Relaxed structures from a DFT study of the reaction PH3(g) → PH2* + H* (dissociative adsorption) at the two atoms of one dimer (bare Ge and bare Ge) on clean Si(001)-2×1, with its top two layers of Ge

They can include metastable forms and reference structures, such as a clean host or a free molecule. Learned potentials proposed many of the starting structures, and made any amorphous part.

A slab (Ge32H35PSi80), relaxed in r2SCAN+rVV10 with the first 64 atoms held:
148
Lattice="15.3748 0 0 0 15.3748 0 0 0 25" pbc="T T F"
H 1.922 0.789 6
H 5.766 0.789 6
H 9.609 0.789 6
H 13.453 0.789 6
H 1.922 3.055 6
H 5.766 3.055 6
H 9.609 3.055 6
H 13.453 3.055 6
H 1.922 4.633 6
H 5.766 4.633 6
H 9.609 4.633 6
H 13.453 4.633 6
H 1.922 6.899 6
H 5.766 6.899 6
H 9.609 6.899 6
H 13.453 6.899 6
H 1.922 8.476 6
H 5.766 8.476 6
H 9.609 8.476 6
H 13.453 8.476 6
H 1.922 10.742 6
H 5.766 10.742 6
H 9.609 10.742 6
H 13.453 10.742 6
H 1.922 12.32 6
H 5.766 12.32 6
H 9.609 12.32 6
H 13.453 12.32 6
H 1.922 14.586 6
H 5.766 14.586 6
H 9.609 14.586 6
H 13.453 14.586 6
Si 1.922 1.922 6.968
Si 5.766 1.922 6.968
Si 9.609 1.922 6.968
Si 13.453 1.922 6.968
Si 1.922 5.766 6.968
Si 5.766 5.766 6.968
Si 9.609 5.766 6.968
Si 13.453 5.766 6.968
Si 1.922 9.609 6.968
Si 5.766 9.609 6.968
Si 9.609 9.609 6.968
Si 13.453 9.609 6.968
Si 1.922 13.453 6.968
Si 5.766 13.453 6.968
Si 9.609 13.453 6.968
Si 13.453 13.453 6.968
Si 0 1.922 8.327
Si 3.844 1.922 8.327
Si 7.687 1.922 8.327
Si 11.531 1.922 8.327
Si 0 5.766 8.327
Si 3.844 5.766 8.327
Si 7.687 5.766 8.327
Si 11.531 5.766 8.327
Si 0 9.609 8.327
Si 3.844 9.609 8.327
Si 7.687 9.609 8.327
Si 11.531 9.609 8.327
Si 0 13.453 8.327
Si 3.844 13.453 8.327
Si 7.687 13.453 8.327
Si 11.531 13.453 8.327
Si 3.885 0 9.688
Si 11.566 0 9.688
Si 15.36 0 9.682
Si 3.861 3.844 9.682
Si 7.649 3.844 9.685
Si 11.545 3.844 9.679
Si 15.336 3.844 9.687
Si 3.885 7.687 9.689
Si 7.671 7.69 9.677
Si 11.566 7.687 9.688
Si 15.36 7.687 9.682
Si 3.859 11.531 9.682
Si 7.651 11.531 9.689
Si 11.543 11.531 9.682
Si 15.335 11.531 9.687
Si 7.671 15.372 9.677
Si 1.934 0 10.977
Si 1.911 3.844 10.975
Si 9.598 3.843 10.973
Si 1.934 7.688 10.977
Si 9.612 7.689 10.974
Si 1.91 11.531 10.977
Si 9.598 11.53 10.983
Si 9.612 15.373 10.974
Si 5.79 0.001 11.11
Si 13.472 0.001 11.108
Si 5.749 3.844 11.11
Si 13.433 3.844 11.107
Si 5.79 7.686 11.109
Si 13.472 7.686 11.108
Si 5.747 11.531 11.111
Si 13.431 11.531 11.107
Si 1.926 1.923 12.307
Si 9.615 1.916 12.292
Si 1.926 5.765 12.307
Si 9.615 5.77 12.291
Si 1.924 9.609 12.307
Si 9.61 9.607 12.311
Si 1.924 13.453 12.307
Si 9.61 13.455 12.311
Si 5.787 1.922 12.494
Si 13.447 1.922 12.492
Si 5.786 5.765 12.495
Si 13.447 5.765 12.492
Si 5.774 9.608 12.493
Si 13.452 9.609 12.49
Si 5.774 13.453 12.494
Si 13.452 13.453 12.491
Ge 3.803 1.781 13.835
Ge 11.451 1.795 13.806
Ge 0.051 2.049 13.835
Ge 7.763 2.074 13.843
Ge 0.051 5.634 13.836
Ge 7.764 5.612 13.843
Ge 3.802 5.911 13.835
Ge 11.451 5.895 13.806
Ge 3.797 9.477 13.84
Ge 11.482 9.477 13.846
Ge 0.052 9.744 13.84
Ge 0.052 13.314 13.84
Ge 3.796 13.589 13.84
Ge 11.482 13.588 13.846
Ge 7.745 9.739 13.852
Ge 7.746 13.321 13.852
Ge 8.67 0.007 14.675
Ge 2.906 3.846 14.673
Ge 0.972 7.689 14.677
Ge 8.67 7.679 14.675
Ge 2.876 11.533 14.678
Ge 10.561 11.532 14.686
Ge 0.972 15.369 14.676
Ge 10.692 3.845 14.878
Ge 3.339 0.001 15.528
Ge 11.038 0.016 15.51
Ge 0.539 3.842 15.503
Ge 3.34 7.691 15.528
Ge 11.037 7.673 15.51
Ge 0.508 11.529 15.529
Ge 8.194 11.531 15.536
Ge 8.213 3.843 15.556
H 13.363 3.838 16.748
P 11.954 3.842 16.902
H 11.762 2.753 17.774
H 11.769 4.933 17.773
